Relaxed surfaces of Ga3In4AsO13 (R-3)

Miller indices refer to the conventional cell with roughly a = 5.2 Å, c = 62.2 Å. A slab's termination, or an adsorbate's site, needn't be the most stable one. Unless it was free, the lattice is the bulk crystal's, which may come from another functional.

A (0001) slab (2 As, 6 Ga, 8 In and 26 O atoms), relaxed in r2SCAN+rVV10 with the first 28 atoms held:
42
Lattice="5.2253 0 0 -2.6127 4.5253 0 0 0 35.3413" pbc="T T F"
O -0.734 1.619 11.915
O 1.577 3.08 11.915
O -0.844 4.351 11.915
Ga 0 0 12.75
Ga 0 3.017 13.27
O 0.676 1.404 14.103
O -1.735 3.238 14.103
O 1.059 4.409 14.103
In 2.613 1.508 14.914
In 0 0 15.748
O 1.93 0.102 16.568
O 4.172 1.621 16.568
O 1.736 2.803 16.568
Ga 0 3.017 17.431
Ga 2.613 1.508 17.91
O 0.877 1.723 18.773
O -1.559 2.904 18.773
O 0.682 4.423 18.773
In 0 0 19.594
In 0 3.017 20.427
O 1.554 0.116 21.238
O 4.348 1.287 21.238
O 1.937 3.122 21.238
Ga 2.613 1.508 22.071
Ga 0 0 22.591
O 3.456 0.174 23.426
O 1.035 1.445 23.426
O 3.346 2.906 23.426
O 0 0 7.167
As 0 0 8.76
O 3.645 0.13 9.523
O 0.903 1.304 9.523
O 3.29 3.091 9.523
In 0 3.017 10.327
In 2.613 1.508 10.951
In 0 3.017 24.39
In 2.613 1.508 25.015
O -0.677 1.434 25.819
O 1.71 3.222 25.819
O -1.032 4.395 25.819
As 0 0 26.582
O 0 0 28.174

A (0001) slab (4 As, 12 Ga, 16 In and 52 O atoms), relaxed in r2SCAN+rVV10 with the first 44 atoms held:
84
Lattice="5.2253 0 0 -2.6127 4.5253 0 0 0 56.3227" pbc="T T F"
Ga 0 3.017 17.431
Ga 2.613 1.508 17.91
O 0.877 1.723 18.773
O -1.559 2.904 18.773
O 0.682 4.423 18.773
In 0 0 19.594
In 0 3.017 20.427
O 1.554 0.116 21.238
O 4.348 1.287 21.238
O 1.937 3.122 21.238
Ga 2.613 1.508 22.071
Ga 0 0 22.591
O 3.456 0.174 23.426
O 1.035 1.445 23.426
O 3.346 2.906 23.426
In 0 3.017 24.4
In 2.613 1.508 25.008
O -0.683 1.42 25.809
O 1.724 3.224 25.809
O -1.042 4.406 25.809
As 0 0 26.572
O 0 0 28.171
O 0 3.017 28.151
As 0 3.017 29.751
O 0.683 1.597 30.513
O -1.571 3.136 30.513
O 0.888 4.318 30.513
In 2.613 1.508 31.315
In 0 0 31.923
O 1.879 0.111 32.896
O 4.19 1.572 32.896
O 1.769 2.843 32.896
Ga 0 3.017 33.731
Ga 2.613 1.508 34.251
O 0.877 1.73 35.085
O -1.554 2.901 35.085
O 0.676 4.42 35.085
In 0 0 35.895
In 0 3.017 36.729
O 1.559 0.112 37.55
O 4.348 1.294 37.55
O 1.93 3.119 37.55
Ga 2.613 1.508 38.413
Ga 0 0 38.891
O 0 0 7.165
As 0 0 8.758
O 3.644 0.133 9.52
O 0.905 1.303 9.52
O 3.288 3.09 9.52
In 0 3.017 10.319
In 2.613 1.508 10.954
O -0.728 1.619 11.911
O 1.575 3.086 11.911
O -0.847 4.346 11.911
Ga 0 0 12.749
Ga 0 3.017 13.264
O 0.677 1.404 14.101
O -1.735 3.237 14.101
O 1.058 4.41 14.101
In 2.613 1.508 14.915
In 0 0 15.746
O 1.93 0.102 16.568
O 4.172 1.62 16.568
O 1.736 2.803 16.568
O 3.489 0.214 39.755
O 1.053 1.396 39.755
O 3.295 2.915 39.755
In 0 3.017 40.577
In 2.613 1.508 41.408
O -0.677 1.613 42.222
O 1.555 3.132 42.222
O -0.877 4.305 42.222
Ga 0 0 43.059
Ga 0 3.017 43.574
O 0.728 1.398 44.412
O -1.766 3.196 44.412
O 1.038 4.456 44.412
In 2.613 1.508 45.368
In 0 0 46.004
O -0.905 1.714 46.802
O 1.581 2.884 46.802
O -0.676 4.452 46.802
As 0 3.017 47.565
O 0 3.017 49.157
